Crystal record: K2Li2ZrTe4 (C222)

K2Li2ZrTe4 was built from Rb2Li2ZrTe4 (C222; itself a constructed crystal) by replacing Rb by K.

We optimised the atoms and lattice with plane-wave r2SCAN in our DFT code, keeping the symmetry. We then ran the hybrid HSE06 (VASP) and the hybrid B1WC (VASP) on the result. For comparison we relaxed it with PBEsol (our DFT code).

Computing times, on virtual CPUs of a shared AMD EPYC server
Method | k-points | One run
r2SCAN (our DFT code) | 4×4×4 | 96 s on 1 CPU
PBEsol (our DFT code) | 4×4×4 | 48 s on 1 CPU
rSCAN (GPAW) | 4×4×4 | not given
B1WC (VASP) | 2×2×2 | not given
HSE06 (VASP) | 2×2×2 | not given
One run is the wall time to compute the 9-atom cell from scratch, at fixed geometry with those k-points, plus any analysis of its bands, orbitals and charges, which differs between methods.

Spin-orbit coupling is left out of the properties listed below, though the crystal holds Te. B1WC is a global hybrid on the Wu-Cohen GGA, made for ferroelectric oxides.

data_K2Li2ZrTe4
_symmetry_space_group_name_H-M 'C222'
_symmetry_Int_Tables_number 21
_cell_length_a 6.58
_cell_length_b 14.55
_cell_length_c 6.567
_cell_angle_alpha 90
_cell_angle_beta 90
_cell_angle_gamma 90
loop_
_atom_site_label
_atom_site_fract_x
_atom_site_fract_y
_atom_site_fract_z
Li1 0 0 0
Li2 0 0.5 0.5
K1 0.25 0.25 0.2484
Zr1 0 0.5 0
Te1 0.2407 0.608 0.241

Property | Method and value
Band gap (eV) | r2SCAN gives 1.80, HSE06 gives 2.20, PBEsol gives 1.35, B1WC gives 2.32
Formation energy (eV/atom) | r2SCAN gives −1.195, PBEsol gives −0.970
Volume per atom (Å³) | r2SCAN gives 34.93, PBEsol gives 33.08
Mean static permittivity | r2SCAN gives 10.6, PBEsol gives 10.9
Bulk modulus (GPa) | PBEsol gives 14
Harmonic-mean electron mass (m_e) | r2SCAN gives 1.064, PBEsol gives 0.958
Harmonic-mean hole mass (m_e) | r2SCAN gives 0.67, PBEsol gives 0.58
Mean electronic permittivity | r2SCAN gives 4.57, PBEsol gives 5.31

In r2SCAN the gap is direct; the valence edge is mainly Te p; the conduction edge is mainly Zr d.

At 0 K, r2SCAN finds no imaginary vibration at the zone centre.